Relaxed structures from a DFT study of interstitial F at the Σ5 (310)[001] symmetric tilt grain boundary in fluorite NiSi2

They can include metastable forms and reference structures, such as a clean host or a free molecule. Learned potentials proposed many of the starting structures, and made any amorphous part.

A periodic cell (FNi56Si112), relaxed in r2SCAN with the first 26 atoms held:
169
Lattice="5.3861 8.5162 0 -5.3861 8.5162 0 0 0 24.5604" pbc="T T T"
Ni -2.555 5.174 0.981
Ni 2.831 5.174 0.981
Si -3.897 9 1.099
Si 1.489 9.001 1.099
Si -1.43 9.138 1.162
Si 3.956 9.138 1.162
Ni 0.074 2.162 1.95
Ni 0.074 10.678 1.95
Ni -0.148 6.167 22.592
Ni -0.148 14.683 22.592
Si -3.992 10.443 22.722
Si 1.394 10.443 22.722
Si -1.388 10.543 22.737
Si 3.998 10.544 22.737
Si -1.474 4.523 23.595
Si -1.474 13.039 23.595
Si 1.407 4.787 23.678
Ni -2.56 8.873 23.684
Ni 2.826 8.874 23.684
Si 1.407 13.303 23.678
Ni -4.142 7.049 24.383
Si -1.248 7.027 24.362
Ni 1.244 7.049 24.383
Si 4.138 7.027 24.362
Si 0.133 2.947 24.469
Si 0.133 11.463 24.469
Si -3.95 6.65 2.03
Si 1.438 6.653 2.03
Si -1.3 6.668 2.14
Si 4.085 6.668 2.141
Si -1.288 3.999 2.628
Si 1.467 4.003 2.638
Si -1.288 12.513 2.631
Si 1.467 12.521 2.634
Ni -2.607 8.32 3.02
Ni 2.781 8.321 3.024
Ni 0.088 5.73 3.65
Si -3.97 10.026 3.689
Si -1.248 10.029 3.716
Si 1.417 10.028 3.689
Si 4.14 10.031 3.717
Ni 0.085 14.245 3.652
Ni -2.61 11.736 4.502
Ni 2.776 11.744 4.497
Si -3.98 7.429 4.584
Si -1.239 7.449 4.624
Si 1.406 7.428 4.586
Si 4.148 7.447 4.629
Si -1.27 4.897 5.322
Si 1.44 4.893 5.321
Si -1.276 13.411 5.324
Si 1.436 13.41 5.324
Ni 0.104 0.636 5.436
Ni 0.101 9.152 5.432
Si -1.268 2.341 6.195
Si 1.462 2.334 6.215
Si -1.271 10.851 6.207
Si 1.454 10.859 6.201
Ni -2.62 6.582 6.265
Ni 2.764 6.579 6.273
Ni 0.091 4.042 6.993
Ni 0.076 12.559 6.995
Si -3.952 8.291 7.117
Si -1.259 8.289 7.11
Si 1.428 8.288 7.115
Si 4.125 8.29 7.111
Si -1.259 5.706 7.911
Si 1.407 5.715 7.928
Ni -2.57 9.976 7.931
Ni 2.805 9.984 7.903
Si -1.263 14.223 7.927
Si 1.4 14.232 7.911
Si -1.248 3.19 8.702
Si 1.46 3.189 8.69
Si -1.246 11.709 8.73
Si 1.439 11.692 8.682
Ni 0.048 7.414 8.78
Ni 0.052 15.934 8.774
Ni -2.619 4.838 9.546
Ni 2.779 4.851 9.585
Si -3.957 9.115 9.601
Si 1.425 9.125 9.582
Si -1.299 9.144 9.815
Si 4.096 9.168 9.766
Ni 0.16 2.381 10.291
Ni 0.151 10.889 10.315
Si -1.404 6.621 10.436
Si -3.997 6.51 10.46
Si 1.405 6.548 10.471
Si 4.017 6.624 10.453
Si 1.471 4.01 11.328
Si 1.488 12.51 11.316
Si -1.403 3.776 11.362
Ni -2.829 8.188 11.411
Ni 2.615 8.248 11.364
Si -1.4 12.237 11.428
Si -4.162 10.023 12.09
Ni -1.166 9.958 12.136
Si 1.301 10.015 12.077
Ni 4.164 10.085 12.088
Si -0.153 5.605 12.178
Si -0.107 14.081 12.197
F 2.563 6.049 13.246
Si 4.08 8.176 13.341
Ni -2.837 11.79 13.272
Ni 2.595 11.899 13.261
Si 1.676 7.481 13.353
Si -1.482 8.013 13.39
Si -3.936 7.906 13.455
Ni -0.134 6.32 14.248
Ni -0.005 14.863 14.247
Si -1.418 10.367 14.333
Si 3.959 10.421 14.318
Si -4.098 10.345 14.446
Si 1.319 10.376 14.398
Si -1.472 4.509 14.948
Si 1.323 13.023 14.92
Si 1.259 4.464 14.961
Si -1.438 13.005 14.954
Ni 2.624 8.669 15.219
Ni -2.774 8.719 15.325
Ni -0.05 11.298 15.943
Ni -0.1 2.764 15.97
Si -4.116 7 16.018
Si -1.421 7.009 15.983
Si 1.243 7 15.969
Si 3.988 6.99 15.956
Ni -2.767 5.288 16.808
Ni 2.607 5.296 16.783
Si 3.963 9.572 16.85
Si -4.145 9.581 16.924
Si -1.388 9.61 16.873
Si 1.273 9.562 16.865
Si -1.433 3.622 17.626
Si 1.274 3.624 17.611
Si -1.419 12.148 17.597
Si 1.279 12.138 17.621
Ni -0.082 7.883 17.704
Ni -0.102 16.39 17.719
Si -1.443 6.187 18.495
Si 1.283 6.188 18.486
Ni 2.624 10.447 18.539
Ni -2.751 10.466 18.548
Si -1.46 14.698 18.49
Si 1.276 14.7 18.494
Ni -0.073 4.488 19.285
Ni -0.084 13.003 19.284
Si -4.121 8.757 19.388
Si -1.411 8.759 19.39
Si 1.265 8.753 19.386
Si 3.966 8.755 19.397
Si -1.401 2.813 20.191
Si 1.276 2.828 20.197
Ni -2.797 7.077 20.201
Ni 2.583 7.073 20.209
Si -1.402 11.334 20.203
Si 1.269 11.338 20.188
Si 1.25 5.349 20.998
Si -1.438 5.358 20.97
Si -1.441 13.874 20.971
Si 1.249 13.867 20.994
Ni -0.038 1.124 21.053
Ni -0.039 9.637 21.055
Ni -2.772 12.217 21.844
Ni 2.614 12.215 21.832
Si -1.417 7.942 21.877
Si 3.969 7.942 21.877
Si -4.075 7.906 22.084
Si 1.31 7.906 22.084

A periodic cell (FNi56Si112), relaxed in r2SCAN with the first 26 atoms held:
169
Lattice="5.3861 8.5162 0 -5.3861 8.5162 0 0 0 24.5604" pbc="T T T"
Ni -2.555 5.174 0.981
Ni 2.831 5.174 0.981
Si -3.897 9 1.099
Si 1.489 9.001 1.099
Si -1.43 9.138 1.162
Si 3.956 9.138 1.162
Ni 0.074 2.162 1.95
Ni 0.074 10.678 1.95
Ni -0.148 6.167 22.592
Ni -0.148 14.683 22.592
Si -3.992 10.443 22.722
Si 1.394 10.443 22.722
Si -1.388 10.543 22.737
Si 3.998 10.544 22.737
Si -1.474 4.523 23.595
Si -1.474 13.039 23.595
Si 1.407 4.787 23.678
Ni -2.56 8.873 23.684
Ni 2.826 8.874 23.684
Si 1.407 13.303 23.678
Ni -4.142 7.049 24.383
Si -1.248 7.027 24.362
Ni 1.244 7.049 24.383
Si 4.138 7.027 24.362
Si 0.133 2.947 24.469
Si 0.133 11.463 24.469
Si -3.951 6.647 2.028
Si 1.437 6.65 2.029
Si -1.298 6.663 2.138
Si 4.088 6.664 2.139
Si -1.289 3.994 2.626
Si 1.47 3.998 2.636
Si -1.288 12.508 2.626
Si 1.469 12.515 2.634
Ni -2.608 8.315 3.014
Ni 2.782 8.315 3.023
Ni 0.088 5.723 3.648
Ni 0.086 14.236 3.647
Si -3.971 10.015 3.688
Si -1.243 10.017 3.71
Si 1.417 10.021 3.686
Si 4.143 10.021 3.717
Ni -2.603 11.722 4.49
Ni 2.779 11.733 4.494
Si -3.979 7.418 4.576
Si -1.24 7.441 4.617
Si 1.409 7.417 4.584
Si 4.147 7.435 4.626
Si -1.268 4.884 5.317
Si 1.446 4.875 5.308
Si -1.27 13.393 5.316
Si 1.439 13.399 5.319
Ni 0.105 0.618 5.438
Ni 0.101 9.139 5.424
Si -1.268 2.322 6.193
Si -3.917 10.834 6.203
Si -1.271 10.836 6.2
Si 1.461 10.838 6.199
Ni -2.622 6.573 6.253
Ni 2.764 6.556 6.266
Ni 0.103 4.021 6.975
Ni 0.088 12.538 6.985
Si -3.954 8.27 7.122
Si -1.262 8.277 7.1
Si 1.425 8.268 7.103
Si 4.132 8.258 7.111
Si -1.244 5.69 7.881
Si 1.4 5.702 7.919
Ni 2.807 9.945 7.898
Ni -2.575 9.962 7.927
Si -1.259 14.194 7.912
Si 1.42 14.211 7.913
Si -1.234 3.15 8.676
Si 1.444 3.163 8.688
Si -1.246 11.698 8.704
Si 1.458 11.673 8.68
Ni 0.04 7.408 8.769
Ni 0.06 15.895 8.785
Ni -2.567 4.795 9.492
Ni 2.77 4.83 9.565
Si -3.953 9.083 9.598
Si 1.4 9.128 9.574
Si -1.308 9.126 9.811
Si 4.067 9.148 9.775
Ni 0.137 2.332 10.287
Ni 0.153 10.909 10.313
Si -1.413 6.577 10.419
Si 3.992 6.663 10.395
Si -4.019 6.414 10.498
Si 1.394 6.532 10.458
Si -1.45 3.765 11.346
Si 1.447 3.948 11.288
Si 1.406 12.66 11.323
Ni -2.851 8.122 11.409
Ni 2.55 8.268 11.372
Si -1.434 12.122 11.374
Ni -1.232 9.927 12.09
Si -4.184 9.972 12.087
Si 1.308 10.099 12.056
Ni 4.129 10.066 12.103
Si -0.121 5.564 12.165
Si -0.966 14.12 12.429
F 2.784 5.798 12.881
Ni 2.529 11.906 13.234
Ni -2.872 11.735 13.27
Si -3.952 7.842 13.442
Si -1.49 7.999 13.384
Si 1.397 7.967 13.411
Si 3.943 8.161 13.389
Ni -0.074 6.342 14.223
Si -1.42 10.349 14.313
Si 3.937 10.451 14.316
Ni -0.068 14.874 14.28
Si -4.119 10.309 14.438
Si 1.289 10.39 14.406
Si -1.466 4.527 14.926
Si 1.282 4.48 14.932
Si 1.305 13.057 14.899
Si -1.433 12.984 15.018
Ni -2.769 8.697 15.313
Ni 2.608 8.731 15.277
Ni -0.07 11.295 15.949
Ni -0.093 2.782 15.954
Si -4.133 7.007 16.024
Si -1.402 6.999 15.97
Si 1.26 7.003 15.972
Si 3.966 7.029 15.987
Ni -2.768 5.295 16.791
Ni 2.611 5.304 16.793
Si -4.138 9.586 16.915
Si -1.4 9.602 16.87
Si 1.253 9.59 16.905
Si 3.972 9.605 16.871
Si -1.433 3.632 17.62
Si 1.272 3.634 17.607
Si 1.28 12.144 17.615
Si -1.426 12.151 17.613
Ni -0.086 7.882 17.707
Ni -0.102 16.412 17.731
Si -1.449 6.191 18.492
Si 1.279 6.193 18.491
Ni -2.755 10.47 18.547
Si -1.458 14.712 18.497
Si 1.279 14.712 18.49
Ni 2.626 10.461 18.556
Ni -0.077 4.491 19.283
Ni -0.08 13.012 19.278
Si -4.121 8.765 19.396
Si -1.416 8.761 19.39
Si 1.264 8.757 19.39
Si 3.964 8.766 19.409
Si -1.4 2.821 20.2
Si 1.272 2.831 20.196
Ni -2.799 7.08 20.203
Ni 2.583 7.078 20.21
Si -1.401 11.339 20.201
Si 1.267 11.348 20.196
Si -1.44 5.362 20.97
Si 1.249 5.352 20.997
Si -1.44 13.876 20.971
Si 1.249 13.87 20.995
Ni -0.038 1.128 21.061
Ni -0.041 9.641 21.053
Ni -2.772 12.218 21.841
Ni 2.613 12.219 21.838
Si -1.417 7.943 21.877
Si 3.969 7.944 21.88
Si -4.076 7.907 22.085
Si 1.308 7.908 22.085

A periodic cell (FNi56Si112), relaxed in r2SCAN with the first 26 atoms held:
169
Lattice="5.3861 8.5162 0 -5.3861 8.5162 0 0 0 24.5604" pbc="T T T"
Ni -2.555 5.174 0.981
Ni 2.831 5.174 0.981
Si -3.897 9 1.099
Si 1.489 9.001 1.099
Si -1.43 9.138 1.162
Si 3.956 9.138 1.162
Ni 0.074 2.162 1.95
Ni 0.074 10.678 1.95
Ni -0.148 6.167 22.592
Ni -0.148 14.683 22.592
Si -3.992 10.443 22.722
Si 1.394 10.443 22.722
Si -1.388 10.543 22.737
Si 3.998 10.544 22.737
Si -1.474 4.523 23.595
Si -1.474 13.039 23.595
Si 1.407 4.787 23.678
Ni -2.56 8.873 23.684
Ni 2.826 8.874 23.684
Si 1.407 13.303 23.678
Ni -4.142 7.049 24.383
Si -1.248 7.027 24.362
Ni 1.244 7.049 24.383
Si 4.138 7.027 24.362
Si 0.133 2.947 24.469
Si 0.133 11.463 24.469
Si -3.948 6.644 2.026
Si 1.438 6.645 2.025
Si -1.291 6.656 2.134
Si 4.095 6.656 2.134
Si -1.288 3.987 2.623
Si 1.475 3.991 2.628
Si -1.289 12.502 2.623
Si 1.474 12.507 2.63
Ni -2.6 8.306 3.015
Ni 2.784 8.304 3.013
Ni 0.094 5.708 3.641
Ni 0.092 14.225 3.643
Si -3.969 10.003 3.68
Si -1.235 10.004 3.712
Si 1.422 10.005 3.678
Si 4.144 10.006 3.708
Ni -2.603 11.709 4.489
Ni 2.784 11.711 4.487
Si -3.973 7.403 4.57
Si -1.228 7.423 4.61
Si 1.42 7.397 4.575
Si 4.147 7.418 4.613
Si -1.259 4.858 5.306
Si 1.446 4.86 5.305
Si -1.262 13.376 5.308
Si 1.444 13.374 5.304
Ni 0.1 0.597 5.417
Ni 0.12 9.113 5.421
Si -1.265 2.298 6.186
Ni -2.608 6.541 6.237
Si -3.92 10.808 6.184
Si -1.261 10.808 6.18
Si 1.476 10.81 6.192
Ni 2.775 6.538 6.252
Ni 0.098 3.996 6.974
Ni 0.097 12.51 6.976
Si -3.956 8.233 7.086
Si -1.239 8.232 7.092
Si 1.443 8.243 7.106
Si 4.139 8.24 7.102
Si -1.243 5.662 7.878
Si 1.422 5.664 7.899
Ni -2.572 9.906 7.876
Ni 2.825 9.926 7.912
Si -1.244 14.175 7.892
Si 1.42 14.185 7.879
Si 1.484 3.128 8.639
Si -1.218 3.126 8.692
Si -1.258 11.645 8.661
Si 1.451 11.63 8.662
Ni 0.068 7.352 8.764
Ni 0.065 15.869 8.76
Ni -2.589 4.792 9.504
Ni 2.801 4.79 9.534
Si -3.929 9.037 9.57
Si 1.449 9.057 9.593
Si -1.313 9.058 9.759
Si 4.119 9.095 9.788
Ni 0.101 10.798 10.241
Ni 0.222 2.312 10.263
Si -3.975 6.449 10.44
Si -1.36 6.532 10.438
Si 1.436 6.476 10.444
Si 4.028 6.552 10.441
Si 1.426 12.446 11.159
Si -1.318 3.694 11.27
Si 1.502 3.971 11.287
Ni -2.786 8.103 11.396
Ni 2.618 8.15 11.385
Si -1.378 12.235 11.358
Si -4.035 9.985 12.043
Si 1.126 9.936 12.08
Ni 4.304 9.917 12.082
Ni -1.271 9.981 12.083
Si -0.04 5.576 12.183
Si -0.078 14.042 12.189
Ni 2.52 11.564 12.866
Ni -2.802 11.857 13.244
Si -3.934 7.86 13.425
Si 1.514 7.945 13.445
Si -1.434 8.037 13.371
Si 3.956 8.04 13.392
F -2.229 4.975 13.723
Ni 0.071 6.438 14.244
Ni -0.067 14.832 14.244
Si -1.426 10.377 14.304
Si 3.96 10.404 14.264
Si -4.087 10.373 14.389
Si 1.362 10.498 14.442
Si 1.343 4.564 14.869
Si -1.476 13.023 14.937
Si -1.304 4.723 15.121
Si 1.144 13.01 15.133
Ni -2.79 8.713 15.287
Ni 2.652 8.789 15.31
Ni -0.094 2.88 15.872
Si -4.135 7.017 16.006
Si 3.979 7.04 15.965
Si -1.382 7.06 15.968
Si 1.316 7.081 16.022
Ni -0.141 11.266 15.987
Ni -2.768 5.31 16.816
Ni 2.626 5.325 16.786
Si -4.149 9.628 16.882
Si -1.435 9.603 16.881
Si 1.245 9.599 16.911
Si 4.008 9.668 16.861
Si -1.424 3.636 17.639
Si 1.269 3.661 17.594
Si 1.254 12.147 17.641
Si -1.456 12.161 17.637
Ni -0.101 7.889 17.718
Ni -0.095 16.437 17.704
Si -1.455 6.206 18.522
Si 1.28 6.199 18.491
Si -1.45 14.732 18.492
Si 1.276 14.743 18.507
Ni -2.792 10.478 18.55
Ni 2.627 10.475 18.554
Ni -0.073 4.496 19.291
Ni -0.082 13.032 19.288
Si -4.127 8.769 19.398
Si -1.431 8.776 19.395
Si 1.263 8.77 19.39
Si 3.963 8.771 19.397
Si -1.401 2.825 20.209
Si 1.261 2.835 20.21
Ni -2.804 7.095 20.224
Ni 2.58 7.086 20.206
Si -1.413 11.35 20.195
Si 1.267 11.36 20.201
Si -1.443 5.367 20.974
Si 1.253 5.356 21.001
Ni -0.045 9.654 21.048
Si -1.446 13.884 20.974
Si 1.251 13.877 21.005
Ni -0.047 1.125 21.062
Ni -2.772 12.219 21.845
Ni 2.614 12.222 21.842
Si 3.967 7.943 21.879
Si -1.413 7.951 21.883
Si -4.079 7.911 22.091
Si 1.306 7.911 22.084

A periodic cell (FNi56Si112), relaxed in r2SCAN with the first 26 atoms held:
169
Lattice="5.3861 8.5162 0 -5.3861 8.5162 0 0 0 24.5604" pbc="T T T"
Ni -2.555 5.174 0.981
Ni 2.831 5.174 0.981
Si -3.897 9 1.099
Si 1.489 9.001 1.099
Si -1.43 9.138 1.162
Si 3.956 9.138 1.162
Ni 0.074 2.162 1.95
Ni 0.074 10.678 1.95
Ni -0.148 6.167 22.592
Ni -0.148 14.683 22.592
Si -3.992 10.443 22.722
Si 1.394 10.443 22.722
Si -1.388 10.543 22.737
Si 3.998 10.544 22.737
Si -1.474 4.523 23.595
Si -1.474 13.039 23.595
Si 1.407 4.787 23.678
Ni -2.56 8.873 23.684
Ni 2.826 8.874 23.684
Si 1.407 13.303 23.678
Ni -4.142 7.049 24.383
Si -1.248 7.027 24.362
Ni 1.244 7.049 24.383
Si 4.138 7.027 24.362
Si 0.133 2.947 24.469
Si 0.133 11.463 24.469
Si -3.941 6.65 2.03
Si 1.444 6.651 2.03
Si -1.288 6.659 2.139
Si 4.097 6.659 2.138
Si -1.283 3.993 2.633
Si 1.478 3.996 2.639
Si -1.282 12.508 2.629
Si 1.478 12.51 2.637
Ni -2.592 8.313 3.022
Ni 2.792 8.313 3.022
Ni 0.101 14.231 3.643
Ni 0.1 5.723 3.654
Si -3.958 10.018 3.687
Si -1.228 10.017 3.721
Si 1.426 10.019 3.684
Si 4.154 10.016 3.723
Ni -2.59 11.723 4.502
Ni 2.787 11.722 4.504
Si -3.964 7.411 4.582
Si -1.223 7.438 4.627
Si 1.431 7.414 4.589
Si 4.171 7.435 4.619
Si -1.256 4.875 5.319
Si 1.462 4.878 5.316
Si -1.242 13.388 5.319
Si 1.45 13.392 5.32
Ni 0.125 0.616 5.435
Ni 0.127 9.139 5.437
Si -1.249 2.316 6.206
Si -3.9 10.828 6.211
Si -1.25 10.836 6.208
Si 1.49 10.832 6.226
Ni -2.61 6.56 6.262
Ni 2.811 6.556 6.258
Ni 0.108 4.014 6.978
Ni 0.109 12.538 7.003
Si -3.938 8.267 7.127
Si -1.24 8.263 7.101
Si 1.479 8.27 7.1
Si 4.166 8.26 7.12
Si -1.23 5.676 7.888
Si 1.448 5.674 7.886
Ni -2.554 9.947 7.931
Ni 2.857 9.947 7.943
Si -1.227 14.209 7.929
Si 1.438 14.206 7.93
Si -1.172 3.144 8.742
Si 1.467 3.154 8.679
Ni 0.102 7.374 8.721
Si -1.212 11.673 8.722
Si 1.495 11.677 8.688
Ni 0.083 15.91 8.808
Ni -2.549 4.815 9.558
Ni 2.798 4.815 9.556
Si -3.918 9.076 9.633
Si 1.457 9.064 9.598
Si -1.211 9.126 9.744
Si 4.113 9.146 9.834
Ni 0.211 10.862 10.31
Ni 0.245 2.356 10.38
Si 1.393 6.477 10.436
Si -1.27 6.554 10.401
Si -3.896 6.505 10.467
Si 4.023 6.581 10.465
Si 1.517 4.061 11.346
Si 1.532 12.516 11.325
Si -1.371 3.762 11.406
Ni -2.584 8.135 11.368
Ni 2.544 8.087 11.439
Si -1.361 12.276 11.364
Ni 3.784 10.124 11.973
Si -3.577 10.214 11.963
Ni -1.22 10.079 12.111
Si 1.394 10.056 12.054
Si -0.094 5.566 12.23
F -5.197 8.324 12.246
Si -0.063 14.076 12.198
Si -3.94 7.788 13.315
Ni -2.726 11.978 13.328
Si -1.44 8.074 13.394
Ni 2.549 11.892 13.351
Si 1.343 7.935 13.461
Si 3.786 7.961 13.451
Ni -0.094 6.352 14.263
Si 3.978 10.319 14.258
Si -4.142 10.367 14.282
Si -1.437 10.405 14.346
Ni -0.072 14.816 14.273
Si 1.242 10.367 14.42
Si -1.481 4.521 14.943
Si 1.299 4.537 14.931
Si -1.443 13.032 14.99
Si 1.271 13.012 14.973
Ni -2.825 8.726 15.239
Ni 2.551 8.721 15.332
Ni -0.08 2.812 15.901
Si -4.151 7.024 15.989
Si -1.465 7.024 15.962
Si 1.223 7.006 16.017
Si 3.955 7.022 15.973
Ni -0.102 11.291 15.99
Ni -2.795 5.316 16.805
Ni 2.603 5.316 16.808
Si 3.969 9.635 16.84
Si -4.156 9.612 16.861
Si -1.448 9.598 16.856
Si 1.217 9.595 16.933
Si -1.433 3.646 17.584
Si 1.259 3.635 17.596
Si -1.452 12.16 17.625
Si 1.267 12.154 17.62
Ni -0.141 7.887 17.716
Ni -0.109 16.426 17.7
Si -1.477 6.192 18.505
Si 1.255 6.204 18.494
Si 3.924 6.209 18.498
Ni -2.782 10.47 18.538
Ni 2.631 10.481 18.545
Si 1.259 14.729 18.491
Ni -0.092 4.491 19.274
Ni -0.09 13.02 19.283
Si -4.135 8.767 19.38
Si -1.444 8.77 19.397
Si 1.252 8.768 19.377
Si 3.959 8.772 19.392
Si -1.406 2.822 20.2
Si 1.258 2.833 20.192
Ni -2.819 7.086 20.215
Ni 2.571 7.09 20.205
Si -1.412 11.341 20.19
Si 1.266 11.357 20.194
Si -1.449 5.365 20.968
Si 1.242 5.354 20.991
Ni -0.045 9.647 21.046
Si -1.451 13.886 20.973
Si 1.243 13.869 20.998
Ni -0.044 1.124 21.057
Ni -2.778 12.219 21.835
Ni 2.61 12.22 21.842
Si -1.42 7.945 21.877
Si 3.965 7.943 21.876
Si -4.082 7.911 22.088
Si 1.305 7.912 22.086

A periodic cell (FNi56Si112), relaxed in r2SCAN with the first 26 atoms held:
169
Lattice="5.3861 8.5162 0 -5.3861 8.5162 0 0 0 24.5604" pbc="T T T"
Ni -2.555 5.174 0.981
Ni 2.831 5.174 0.981
Si -3.897 9 1.099
Si 1.489 9.001 1.099
Si -1.43 9.138 1.162
Si 3.956 9.138 1.162
Ni 0.074 2.162 1.95
Ni 0.074 10.678 1.95
Ni -0.148 6.167 22.592
Ni -0.148 14.683 22.592
Si -3.992 10.443 22.722
Si 1.394 10.443 22.722
Si -1.388 10.543 22.737
Si 3.998 10.544 22.737
Si -1.474 4.523 23.595
Si -1.474 13.039 23.595
Si 1.407 4.787 23.678
Ni -2.56 8.873 23.684
Ni 2.826 8.874 23.684
Si 1.407 13.303 23.678
Ni -4.142 7.049 24.383
Si -1.248 7.027 24.362
Ni 1.244 7.049 24.383
Si 4.138 7.027 24.362
Si 0.133 2.947 24.469
Si 0.133 11.463 24.469
Si -3.955 6.645 2.029
Si 1.432 6.647 2.029
Si -1.303 6.666 2.139
Si 4.081 6.665 2.138
Si -1.296 3.991 2.63
Si 1.464 3.998 2.641
Si -1.297 12.505 2.63
Si 1.463 12.514 2.635
Ni -2.612 8.316 3.019
Ni 2.775 8.314 3.021
Ni 0.075 14.232 3.644
Ni 0.079 5.723 3.65
Si -3.979 10.014 3.692
Si -1.251 10.023 3.714
Si 1.407 10.015 3.688
Si 4.133 10.023 3.716
Ni -2.618 11.722 4.508
Ni 2.762 11.724 4.499
Si -3.996 7.418 4.574
Si -1.253 7.435 4.623
Si 1.4 7.418 4.583
Si 4.138 7.432 4.623
Si -1.287 4.878 5.316
Si 1.426 4.874 5.317
Si -1.279 13.393 5.321
Si 1.415 13.387 5.316
Ni 0.09 0.62 5.434
Ni 0.091 9.14 5.43
Si -1.288 2.317 6.203
Si 1.449 2.314 6.217
Ni -2.655 6.557 6.248
Si -1.288 10.83 6.215
Si 1.449 10.838 6.214
Ni 2.759 6.559 6.262
Ni 0.067 4.018 6.984
Ni 0.068 12.535 7.001
Si -3.98 8.262 7.121
Si -1.292 8.265 7.086
Si 1.418 8.267 7.103
Si 4.115 8.266 7.11
Si -1.29 5.677 7.882
Si 1.392 5.682 7.896
Ni -2.598 9.939 7.94
Ni 2.8 9.952 7.929
Si -1.277 14.202 7.922
Si 1.388 14.21 7.917
Si -1.225 3.149 8.737
Si 1.426 3.15 8.683
Ni 0.014 7.38 8.726
Si -1.257 11.672 8.724
Si 1.442 11.674 8.691
Ni 0.025 15.911 8.79
Ni -2.611 4.823 9.55
Ni 2.753 4.812 9.558
Si -3.98 9.067 9.632
Si 1.376 9.073 9.571
Si -1.297 9.127 9.791
Si 4.047 9.156 9.798
Ni 0.162 10.87 10.325
Ni 0.201 2.35 10.373
Si 1.322 6.463 10.411
Si -1.359 6.563 10.42
Si 3.955 6.591 10.449
Si -4.004 6.501 10.467
Si 1.485 12.53 11.32
Si -1.409 3.807 11.373
Si 1.47 4.04 11.354
Ni -2.749 8.099 11.424
Ni 2.447 8.091 11.389
Si -1.421 12.263 11.382
Ni 3.749 10.191 11.91
Si -3.698 10.147 11.992
Si 1.39 10.071 12.037
Ni -1.326 10.043 12.076
Si -0.119 5.587 12.226
Si -0.135 14.065 12.195
F 4.964 8.456 12.496
Ni -2.779 11.905 13.338
Ni 2.568 11.931 13.327
Si 3.76 7.628 13.378
Si 1.344 7.97 13.427
Si -1.429 8.065 13.404
Si -3.867 7.786 13.454
Ni -0.057 6.365 14.265
Si -4.2 10.319 14.317
Si -1.414 10.379 14.332
Si 3.995 10.44 14.28
Ni -0.049 14.73 14.286
Si 1.286 10.364 14.395
Si -1.447 4.528 14.949
Si 1.318 4.533 14.943
Si -1.426 12.963 14.994
Si 1.308 12.982 14.98
Ni 2.7 8.721 15.22
Ni -2.791 8.728 15.291
Ni -0.058 2.847 15.962
Si -4.127 7.004 16.003
Si -1.415 7.022 15.979
Si 1.309 7.022 15.986
Si 4.022 7.018 15.98
Ni -0.055 11.241 15.982
Ni -2.764 5.31 16.807
Ni 2.658 5.32 16.801
Si 4.009 9.637 16.838
Si -4.129 9.626 16.891
Si -1.405 9.586 16.874
Si 1.298 9.561 16.886
Si -1.416 3.651 17.622
Si 1.303 3.653 17.617
Si -1.408 12.146 17.613
Si 1.293 12.143 17.614
Ni -0.067 7.876 17.702
Ni -0.078 16.428 17.711
Si -1.433 6.193 18.5
Si 1.299 6.19 18.494
Ni -2.745 10.476 18.55
Ni 2.65 10.465 18.535
Si -1.429 14.727 18.507
Si 1.286 14.723 18.495
Ni -0.062 4.493 19.292
Ni -0.065 13.014 19.28
Si -4.109 8.772 19.387
Si -1.403 8.765 19.384
Si 1.279 8.766 19.382
Si 3.98 8.765 19.394
Si -1.389 2.821 20.197
Si 1.279 2.829 20.198
Ni -2.789 7.088 20.203
Ni 2.593 7.085 20.211
Si -1.39 11.344 20.202
Si 1.281 11.345 20.186
Si -1.435 5.362 20.97
Si 1.258 5.358 21.002
Ni -0.032 9.643 21.049
Si -1.434 13.876 20.969
Si 1.259 13.875 20.998
Ni -0.033 1.123 21.057
Ni -2.768 12.219 21.841
Ni 2.617 12.217 21.834
Si -1.41 7.948 21.878
Si 3.974 7.947 21.881
Si -4.071 7.906 22.084
Si 1.312 7.907 22.085
